Relaxed structures from a DFT study of interstitial C at the coincidence interface of tetragonal WSi2(110) with N-terminated TiN(111)

They can include metastable forms and reference structures, such as a clean host or a free molecule. Learned potentials proposed many of the starting structures, and made any amorphous part.

A slab (CN36Si52Ti27W26), relaxed in r2SCAN with the first 30 atoms held:
142
Lattice="9.0291 0 0 4.4596 7.8509 0 0 0 35.81" pbc="T T F"
Ti 9.008 3.496 12.332
Ti 1.488 0.871 12.423
Ti 7.527 0.857 12.367
Ti 6.018 3.502 12.382
Ti 4.458 6.132 12.35
Ti 7.488 6.1 12.364
Ti 10.525 6.139 12.375
Ti 4.536 0.872 12.461
Ti 3.003 3.52 12.505
N 0.054 0.028 13.44
N 6.02 0.035 13.446
N 10.409 2.684 13.41
N 3.004 5.223 13.431
N 7.472 7.735 13.411
N 4.603 2.68 13.467
N 8.992 5.24 13.517
N 7.53 2.649 13.585
N 6.009 5.255 13.58
Si 9.947 2.996 15.145
W 7.517 4.397 15.073
Si 7.518 1.8 15.235
Si 5.136 3.008 15.206
Si 5.261 5.669 15.233
Si 9.708 5.662 15.187
Si 7.502 7.181 15.15
W 0.703 0.423 15.442
W 5.338 0.416 15.47
W 2.986 4.462 15.484
Si 2.984 1.752 15.637
Si 12.005 7.001 15.594
N 0.004 0.006 6.504
N 3.014 0.007 6.502
N 6.023 0.007 6.506
N 1.492 2.623 6.503
N 4.501 2.624 6.509
N 7.509 2.622 6.502
N 2.978 5.239 6.507
N 5.985 5.24 6.501
N 8.997 5.24 6.499
Ti 6.003 1.746 7.249
Ti 9.016 1.747 7.241
Ti 4.48 4.364 7.25
Ti 7.491 4.364 7.228
Ti 10.502 4.364 7.242
Ti 5.968 6.983 7.24
Ti 8.979 6.983 7.241
Ti 11.988 6.981 7.249
Ti 2.996 1.747 7.25
N 1.523 0.889 8.785
N 4.514 0.888 8.792
N 7.529 0.887 8.778
N 2.999 3.492 8.793
N 6.004 3.5 8.792
N 9.022 3.5 8.786
N 4.487 6.113 8.779
N 7.495 6.121 8.787
N 10.5 6.115 8.782
Ti 0.012 0.014 9.907
Ti 3.028 0.015 9.899
Ti 6.038 0.016 9.918
Ti 1.509 2.629 9.9
Ti 4.508 2.627 9.926
Ti 7.519 2.622 9.881
Ti 2.988 5.245 9.919
Ti 5.99 5.25 9.879
Ti 9.018 5.254 9.875
N 6.025 1.76 11.137
N 9.027 1.759 11.118
N 4.503 4.373 11.137
N 7.501 4.371 11.123
N 10.514 4.376 11.126
N 5.984 6.986 11.118
N 8.995 6.986 11.127
N 3.016 1.759 11.155
N 12.002 6.991 11.154
Si 8.591 5.017 17.494
Si 6.385 1.12 17.64
W 8.629 2.421 17.617
Si 6.394 3.738 17.564
Si 10.869 3.747 17.636
Si 4.114 5.024 17.645
W 6.352 6.332 17.618
Si 8.613 7.625 17.632
Si 1.859 1.098 17.708
W 4.139 2.425 17.691
W 10.853 6.336 17.699
Si 13.127 7.658 17.68
W 0.748 0.451 19.921
W 5.262 0.458 19.921
Si 3.012 1.77 19.919
Si 7.525 1.774 19.886
Si 5.249 3.071 19.922
Si 9.744 3.07 19.897
W 2.98 4.374 19.918
W 7.494 4.379 19.894
Si 5.244 5.692 19.887
Si 9.739 5.686 19.909
Si 7.468 6.982 19.891
Si 11.97 6.984 19.912
Si 1.869 1.106 22.187
Si 6.381 1.103 22.192
W 4.117 2.428 22.184
W 8.634 2.422 22.17
Si 6.382 3.731 22.162
Si 10.888 3.727 22.177
Si 4.093 5.027 22.176
Si 8.61 5.029 22.181
W 6.358 6.34 22.172
W 10.868 6.329 22.182
Si 8.608 7.656 22.163
Si 13.116 7.652 22.178
W 0.741 0.457 24.416
W 5.277 0.465 24.396
Si 9.751 3.061 24.449
W 7.496 4.372 24.447
Si 5.236 5.696 24.423
Si 7.489 7.012 24.446
Si 3.012 1.726 24.484
Si 7.516 1.76 24.457
Si 5.227 3.053 24.458
W 2.973 4.361 24.47
Si 9.758 5.713 24.485
Si 11.982 7.002 24.471
Si 8.534 5.221 26.61
W 6.311 6.368 26.598
Si 1.848 1.028 26.725
Si 6.374 1.023 26.682
W 4.143 2.347 26.75
W 8.633 2.432 26.677
Si 10.922 3.53 26.723
Si 6.377 3.659 26.691
Si 4.099 5.132 26.65
W 10.896 6.313 26.744
Si 13.127 7.722 26.77
Si 8.55 7.637 27.397
W 9.638 4.462 28.625
Si 5.666 5.135 28.623
C 9.52 6.537 28.601
W 3.249 4.162 28.726
Si 7.513 3.143 28.866
Si 5.231 2.688 29.111
Si 11.245 6.396 29.334

A slab (CN36Si52Ti27W26), relaxed in r2SCAN with the first 30 atoms held:
142
Lattice="9.0291 0 0 4.4596 7.8509 0 0 0 35.81" pbc="T T F"
Ti 9.008 3.496 12.332
Ti 1.488 0.871 12.423
Ti 7.527 0.857 12.367
Ti 6.018 3.502 12.382
Ti 4.458 6.132 12.35
Ti 7.488 6.1 12.364
Ti 10.525 6.139 12.375
Ti 4.536 0.872 12.461
Ti 3.003 3.52 12.505
N 0.054 0.028 13.44
N 6.02 0.035 13.446
N 10.409 2.684 13.41
N 3.004 5.223 13.431
N 7.472 7.735 13.411
N 4.603 2.68 13.467
N 8.992 5.24 13.517
N 7.53 2.649 13.585
N 6.009 5.255 13.58
Si 9.947 2.996 15.145
W 7.517 4.397 15.073
Si 7.518 1.8 15.235
Si 5.136 3.008 15.206
Si 5.261 5.669 15.233
Si 9.708 5.662 15.187
Si 7.502 7.181 15.15
W 0.703 0.423 15.442
W 5.338 0.416 15.47
W 2.986 4.462 15.484
Si 2.984 1.752 15.637
Si 12.005 7.001 15.594
N 0.004 0.006 6.505
N 3.015 0.007 6.503
N 6.024 0.007 6.507
N 1.493 2.623 6.504
N 4.502 2.624 6.509
N 7.51 2.622 6.502
N 2.978 5.24 6.508
N 5.986 5.24 6.502
N 8.998 5.241 6.5
Ti 6.004 1.746 7.249
Ti 9.017 1.747 7.242
Ti 7.492 4.364 7.228
Ti 10.503 4.364 7.243
Ti 5.969 6.983 7.241
Ti 8.979 6.983 7.242
Ti 2.997 1.747 7.251
Ti 4.481 4.364 7.25
Ti 11.989 6.981 7.25
N 1.523 0.889 8.785
N 4.514 0.888 8.792
N 7.529 0.887 8.779
N 2.999 3.492 8.793
N 6.004 3.5 8.792
N 9.022 3.5 8.787
N 4.487 6.113 8.779
N 7.495 6.121 8.787
N 10.5 6.115 8.782
Ti 0.012 0.014 9.908
Ti 3.028 0.015 9.899
Ti 6.038 0.016 9.918
Ti 1.509 2.629 9.9
Ti 4.509 2.627 9.926
Ti 7.519 2.622 9.881
Ti 2.988 5.245 9.92
Ti 5.99 5.25 9.88
Ti 9.018 5.254 9.875
N 6.025 1.76 11.137
N 9.027 1.759 11.118
N 4.503 4.373 11.138
N 7.501 4.371 11.124
N 10.514 4.376 11.126
N 5.984 6.986 11.118
N 8.995 6.986 11.127
N 3.016 1.759 11.156
N 12.002 6.991 11.154
Si 8.593 5.02 17.494
Si 6.385 1.123 17.64
W 8.63 2.423 17.619
Si 6.395 3.741 17.559
Si 10.87 3.75 17.635
Si 4.114 5.027 17.645
W 6.353 6.335 17.62
Si 8.614 7.628 17.631
Si 1.859 1.101 17.707
W 4.14 2.428 17.691
W 10.854 6.339 17.701
Si 13.128 7.66 17.679
W 0.748 0.457 19.924
W 5.261 0.462 19.923
Si 3.014 1.775 19.915
Si 7.527 1.78 19.885
Si 5.251 3.078 19.917
Si 9.745 3.075 19.895
W 2.982 4.378 19.92
W 7.497 4.385 19.896
Si 5.246 5.697 19.885
Si 9.742 5.69 19.909
Si 7.47 6.986 19.89
Si 11.971 6.988 19.913
Si 1.868 1.109 22.175
Si 6.385 1.107 22.171
W 4.126 2.43 22.181
W 8.633 2.425 22.179
Si 6.389 3.739 22.162
Si 10.891 3.733 22.18
Si 4.095 5.036 22.172
Si 8.611 5.032 22.181
W 6.354 6.343 22.172
W 10.868 6.339 22.187
Si 8.611 7.659 22.174
Si 13.117 7.658 22.183
W 5.263 0.449 24.426
W 0.743 0.465 24.42
Si 3 1.761 24.438
Si 5.24 3.07 24.435
Si 5.234 5.704 24.439
Si 7.471 7.014 24.425
Si 7.516 1.761 24.469
Si 9.748 3.072 24.459
W 2.97 4.386 24.462
W 7.503 4.387 24.456
Si 9.758 5.694 24.494
Si 11.982 7.003 24.478
W 6.304 6.363 26.629
Si 1.859 1.059 26.73
W 4.188 2.416 26.653
W 8.684 2.391 26.677
Si 10.995 3.558 26.728
Si 6.382 3.678 26.681
Si 4.089 5.094 26.692
Si 8.54 5.211 26.7
Si 8.61 7.736 26.721
Si 6.39 1.063 26.778
W 10.833 6.378 26.781
Si 13.137 7.722 26.768
C 6.911 4.871 28.255
W 9.573 4.233 28.598
W 3.161 4.303 28.805
Si 7.412 3.115 28.909
Si 5.291 5.658 28.858
Si 5.076 2.75 28.997
Si 10.726 6.299 29.264

A slab (CN36Si52Ti27W26), relaxed in r2SCAN with the first 30 atoms held:
142
Lattice="9.0291 0 0 4.4596 7.8509 0 0 0 35.81" pbc="T T F"
Ti 9.008 3.496 12.332
Ti 1.488 0.871 12.423
Ti 7.527 0.857 12.367
Ti 6.018 3.502 12.382
Ti 4.458 6.132 12.35
Ti 7.488 6.1 12.364
Ti 10.525 6.139 12.375
Ti 4.536 0.872 12.461
Ti 3.003 3.52 12.505
N 0.054 0.028 13.44
N 6.02 0.035 13.446
N 10.409 2.684 13.41
N 3.004 5.223 13.431
N 7.472 7.735 13.411
N 4.603 2.68 13.467
N 8.992 5.24 13.517
N 7.53 2.649 13.585
N 6.009 5.255 13.58
Si 9.947 2.996 15.145
W 7.517 4.397 15.073
Si 7.518 1.8 15.235
Si 5.136 3.008 15.206
Si 5.261 5.669 15.233
Si 9.708 5.662 15.187
Si 7.502 7.181 15.15
W 0.703 0.423 15.442
W 5.338 0.416 15.47
W 2.986 4.462 15.484
Si 2.984 1.752 15.637
Si 12.005 7.001 15.594
C 1.505 2.628 5.056
N 1.5 2.626 6.251
N 3.023 0.029 6.522
N 6.028 0.008 6.49
N 9.039 0.032 6.523
N 4.489 2.61 6.526
N 7.537 2.61 6.522
N 5.991 5.239 6.508
N 9.024 5.231 6.52
N 11.991 5.229 6.525
Ti 6.013 1.738 7.261
Ti 4.488 4.364 7.271
Ti 7.495 4.364 7.251
Ti 5.973 6.979 7.264
Ti 8.994 6.987 7.258
Ti 11.988 6.987 7.258
Ti 3.129 1.671 7.412
Ti 8.904 1.676 7.409
Ti 10.506 4.513 7.411
N 4.512 0.889 8.745
N 7.532 0.884 8.73
N 10.504 6.111 8.733
N 1.522 0.913 8.753
N 2.982 3.482 8.762
N 6.003 3.502 8.783
N 9.043 3.487 8.755
N 4.489 6.113 8.771
N 7.492 6.121 8.78
Ti 0.028 0 9.937
Ti 3.004 0 9.937
Ti 6.043 0.011 9.907
Ti 1.505 2.63 9.908
Ti 7.514 2.656 9.925
Ti 3.006 5.239 9.948
Ti 5.995 5.248 9.887
Ti 8.981 5.238 9.922
Ti 4.508 2.651 9.959
N 6.021 1.754 11.137
N 9.024 1.755 11.121
N 4.504 4.372 11.147
N 7.497 4.373 11.135
N 10.517 4.378 11.129
N 5.985 6.983 11.129
N 8.998 6.992 11.128
N 3.018 1.758 11.157
N 11.994 6.995 11.158
Si 8.593 5.017 17.495
Si 6.386 1.12 17.64
W 8.63 2.42 17.618
Si 6.396 3.738 17.56
Si 10.871 3.747 17.635
Si 4.115 5.024 17.645
W 6.354 6.332 17.618
Si 8.615 7.626 17.631
Si 1.86 1.098 17.708
W 4.14 2.424 17.691
W 10.856 6.337 17.701
Si 13.128 7.657 17.68
W 0.749 0.453 19.922
W 5.262 0.458 19.923
Si 3.015 1.771 19.916
Si 7.528 1.776 19.885
Si 5.253 3.073 19.918
Si 9.746 3.07 19.895
W 2.983 4.372 19.92
W 7.498 4.379 19.897
Si 5.247 5.692 19.885
Si 9.742 5.686 19.908
Si 7.47 6.982 19.891
Si 11.971 6.983 19.914
Si 1.868 1.104 22.176
Si 6.387 1.104 22.172
W 4.127 2.425 22.185
W 8.635 2.418 22.18
Si 6.389 3.735 22.168
Si 10.891 3.728 22.178
Si 4.097 5.028 22.17
Si 8.612 5.029 22.186
W 6.354 6.339 22.17
W 10.87 6.333 22.188
Si 8.613 7.654 22.171
Si 13.118 7.651 22.183
W 5.272 0.444 24.421
W 0.743 0.454 24.424
Si 2.999 1.747 24.435
Si 5.248 3.061 24.45
Si 9.747 3.064 24.45
Si 5.24 5.692 24.435
Si 7.482 7.006 24.424
Si 7.512 1.762 24.473
W 2.969 4.379 24.465
W 7.509 4.383 24.462
Si 9.763 5.694 24.501
Si 11.983 7.003 24.473
W 4.163 2.39 26.641
W 6.31 6.378 26.608
Si 1.846 1.05 26.736
W 8.651 2.424 26.689
Si 10.953 3.528 26.7
Si 6.369 3.698 26.739
Si 4.111 5.077 26.67
Si 8.53 5.221 26.713
Si 8.613 7.718 26.723
Si 6.386 1.044 26.774
W 10.861 6.344 26.791
Si 13.136 7.719 26.774
W 9.684 4.367 28.623
W 3.241 4.155 28.75
Si 5.556 5.255 28.681
Si 7.551 3.07 28.883
Si 5.272 2.737 29.019
Si 11.17 6.275 29.303

A slab (CN36Si52Ti27W26), relaxed in r2SCAN with the first 30 atoms held:
142
Lattice="9.0291 0 0 4.4596 7.8509 0 0 0 35.81" pbc="T T F"
Ti 9.008 3.496 12.332
Ti 1.488 0.871 12.423
Ti 7.527 0.857 12.367
Ti 6.018 3.502 12.382
Ti 4.458 6.132 12.35
Ti 7.488 6.1 12.364
Ti 10.525 6.139 12.375
Ti 4.536 0.872 12.461
Ti 3.003 3.52 12.505
N 0.054 0.028 13.44
N 6.02 0.035 13.446
N 10.409 2.684 13.41
N 3.004 5.223 13.431
N 7.472 7.735 13.411
N 4.603 2.68 13.467
N 8.992 5.24 13.517
N 7.53 2.649 13.585
N 6.009 5.255 13.58
Si 9.947 2.996 15.145
W 7.517 4.397 15.073
Si 7.518 1.8 15.235
Si 5.136 3.008 15.206
Si 5.261 5.669 15.233
Si 9.708 5.662 15.187
Si 7.502 7.181 15.15
W 0.703 0.423 15.442
W 5.338 0.416 15.47
W 2.986 4.462 15.484
Si 2.984 1.752 15.637
Si 12.005 7.001 15.594
N 0.004 0.006 6.504
N 3.014 0.007 6.503
N 6.023 0.007 6.506
N 1.492 2.623 6.503
N 4.501 2.624 6.509
N 7.509 2.622 6.502
N 2.978 5.239 6.507
N 5.985 5.24 6.502
N 8.997 5.24 6.499
Ti 6.003 1.746 7.249
Ti 9.016 1.747 7.241
Ti 4.48 4.364 7.25
Ti 7.491 4.364 7.228
Ti 10.502 4.364 7.243
Ti 5.968 6.983 7.241
Ti 8.979 6.983 7.241
Ti 11.988 6.981 7.25
Ti 2.996 1.747 7.251
N 1.523 0.889 8.785
N 4.514 0.888 8.792
N 7.529 0.887 8.778
N 2.999 3.492 8.793
N 6.004 3.5 8.792
N 9.022 3.5 8.787
N 4.487 6.113 8.779
N 7.495 6.121 8.787
N 10.5 6.115 8.782
Ti 0.012 0.014 9.908
Ti 3.028 0.015 9.899
Ti 6.038 0.016 9.918
Ti 1.509 2.629 9.9
Ti 4.508 2.627 9.926
Ti 7.519 2.622 9.881
Ti 2.988 5.245 9.919
Ti 5.99 5.25 9.879
Ti 9.018 5.254 9.875
N 6.025 1.76 11.137
N 9.026 1.759 11.118
N 4.503 4.373 11.138
N 7.501 4.371 11.123
N 10.514 4.376 11.126
N 5.984 6.986 11.118
N 8.995 6.986 11.127
N 3.016 1.759 11.155
N 12.002 6.991 11.154
Si 8.594 5.018 17.495
Si 6.387 1.12 17.64
W 8.63 2.421 17.618
Si 6.397 3.739 17.561
Si 10.871 3.748 17.635
Si 4.116 5.025 17.645
W 6.355 6.332 17.619
Si 8.616 7.626 17.631
Si 1.86 1.098 17.708
W 4.141 2.426 17.691
W 10.857 6.337 17.701
Si 13.129 7.658 17.679
W 0.749 0.453 19.923
W 5.264 0.459 19.923
Si 3.016 1.771 19.914
Si 7.529 1.776 19.888
Si 5.255 3.074 19.916
Si 9.748 3.071 19.893
W 2.984 4.374 19.923
W 7.5 4.381 19.897
Si 5.249 5.694 19.885
Si 9.744 5.688 19.91
Si 7.471 6.983 19.893
Si 11.972 6.984 19.916
Si 1.867 1.104 22.175
Si 6.386 1.103 22.176
W 4.13 2.42 22.182
W 8.637 2.421 22.178
Si 6.392 3.738 22.166
Si 10.89 3.73 22.179
Si 4.099 5.032 22.168
Si 8.618 5.03 22.185
W 6.358 6.339 22.174
W 10.868 6.34 22.191
Si 13.118 7.649 22.19
Si 8.615 7.652 22.172
W 5.28 0.435 24.45
W 0.742 0.452 24.434
Si 2.99 1.747 24.42
Si 7.532 1.768 24.44
Si 5.247 3.075 24.422
W 2.965 4.387 24.442
Si 5.231 5.69 24.439
Si 7.482 7.002 24.418
Si 9.75 3.065 24.462
W 7.509 4.384 24.472
Si 9.762 5.693 24.525
Si 11.986 6.992 24.498
W 4.158 2.402 26.576
W 6.317 6.372 26.605
Si 1.839 1.07 26.749
Si 6.48 1.081 26.688
W 8.664 2.433 26.705
Si 10.985 3.567 26.671
Si 6.365 3.679 26.679
Si 4.122 5.055 26.691
Si 8.544 5.204 26.768
W 10.887 6.297 26.835
Si 8.51 7.686 26.779
Si 13.151 7.692 26.803
C 5.184 0.665 27.995
W 9.696 4.199 28.623
W 3.355 3.974 28.75
Si 5.708 5.122 28.677
Si 7.336 3.162 28.936
Si 5.162 2.13 29.125
Si 11.203 5.996 29.382

A slab (N36Si52Ti27W26), relaxed in r2SCAN with the first 30 atoms held:
141
Lattice="9.0291 0 0 4.4596 7.8509 0 0 0 35.81" pbc="T T F"
Ti 9.008 3.496 12.332
Ti 1.488 0.871 12.423
Ti 7.527 0.857 12.367
Ti 6.018 3.502 12.382
Ti 4.458 6.132 12.35
Ti 7.488 6.1 12.364
Ti 10.525 6.139 12.375
Ti 4.536 0.872 12.461
Ti 3.003 3.52 12.505
N 0.054 0.028 13.44
N 6.02 0.035 13.446
N 10.409 2.684 13.41
N 3.004 5.223 13.431
N 7.472 7.735 13.411
N 4.603 2.68 13.467
N 8.992 5.24 13.517
N 7.53 2.649 13.585
N 6.009 5.255 13.58
Si 9.947 2.996 15.145
W 7.517 4.397 15.073
Si 7.518 1.8 15.235
Si 5.136 3.008 15.206
Si 5.261 5.669 15.233
Si 9.708 5.662 15.187
Si 7.502 7.181 15.15
W 0.703 0.423 15.442
W 5.338 0.416 15.47
W 2.986 4.462 15.484
Si 2.984 1.752 15.637
Si 12.005 7.001 15.594
N 0.004 0.006 6.504
N 3.015 0.007 6.503
N 6.024 0.007 6.507
N 1.492 2.623 6.503
N 4.501 2.624 6.509
N 7.509 2.622 6.502
N 2.978 5.239 6.507
N 5.985 5.24 6.502
N 8.997 5.24 6.5
Ti 6.004 1.746 7.249
Ti 9.016 1.747 7.241
Ti 4.481 4.364 7.25
Ti 7.491 4.364 7.228
Ti 10.502 4.364 7.243
Ti 5.968 6.983 7.241
Ti 8.979 6.983 7.241
Ti 11.988 6.981 7.25
Ti 2.996 1.747 7.251
N 1.523 0.889 8.785
N 4.514 0.888 8.792
N 7.529 0.887 8.778
N 2.999 3.492 8.793
N 6.004 3.5 8.792
N 9.022 3.5 8.787
N 4.487 6.113 8.779
N 7.495 6.121 8.787
N 10.5 6.115 8.782
Ti 0.012 0.014 9.908
Ti 3.028 0.015 9.899
Ti 6.038 0.016 9.918
Ti 1.509 2.629 9.9
Ti 4.508 2.627 9.926
Ti 7.519 2.622 9.881
Ti 2.988 5.245 9.92
Ti 5.99 5.25 9.88
Ti 9.018 5.254 9.875
N 6.025 1.76 11.137
N 9.027 1.759 11.118
N 4.503 4.373 11.138
N 7.501 4.371 11.124
N 10.514 4.376 11.126
N 5.984 6.986 11.118
N 8.995 6.986 11.127
N 3.016 1.759 11.155
N 12.002 6.991 11.154
Si 8.595 5.017 17.495
Si 6.387 1.119 17.64
W 8.631 2.421 17.618
Si 6.397 3.738 17.561
Si 10.872 3.747 17.636
Si 4.116 5.024 17.645
W 6.356 6.331 17.619
Si 8.616 7.625 17.631
Si 1.861 1.098 17.708
W 4.142 2.424 17.691
W 10.857 6.336 17.7
Si 13.13 7.657 17.679
W 0.751 0.452 19.922
W 5.265 0.458 19.923
Si 3.018 1.77 19.916
Si 7.531 1.775 19.885
Si 5.255 3.072 19.918
Si 9.749 3.07 19.896
W 2.985 4.372 19.92
W 7.501 4.379 19.897
Si 5.25 5.692 19.886
Si 9.745 5.685 19.909
Si 7.473 6.981 19.891
Si 11.974 6.982 19.914
Si 1.871 1.103 22.176
Si 6.39 1.103 22.172
W 4.131 2.425 22.185
W 8.639 2.418 22.18
Si 6.393 3.735 22.168
Si 10.895 3.728 22.178
Si 4.101 5.028 22.171
Si 8.615 5.028 22.186
W 6.358 6.338 22.17
W 10.874 6.332 22.188
Si 8.617 7.653 22.171
Si 13.121 7.651 22.183
W 5.276 0.443 24.421
W 0.747 0.454 24.424
Si 3.004 1.746 24.435
Si 5.252 3.06 24.45
Si 9.751 3.064 24.45
Si 5.244 5.692 24.435
Si 7.486 7.005 24.424
Si 7.517 1.762 24.473
W 2.973 4.379 24.465
W 7.513 4.382 24.462
Si 9.767 5.694 24.501
Si 11.987 7.002 24.473
W 4.168 2.39 26.64
W 6.314 6.377 26.608
Si 1.851 1.049 26.736
W 8.656 2.424 26.69
Si 10.958 3.527 26.701
Si 6.374 3.697 26.739
Si 4.115 5.075 26.67
Si 8.535 5.221 26.713
Si 8.618 7.718 26.724
Si 6.391 1.043 26.774
W 10.866 6.343 26.791
Si 13.14 7.719 26.774
W 9.688 4.367 28.623
Si 5.561 5.254 28.681
W 3.245 4.155 28.75
Si 7.556 3.07 28.885
Si 5.276 2.736 29.019
Si 11.175 6.275 29.304
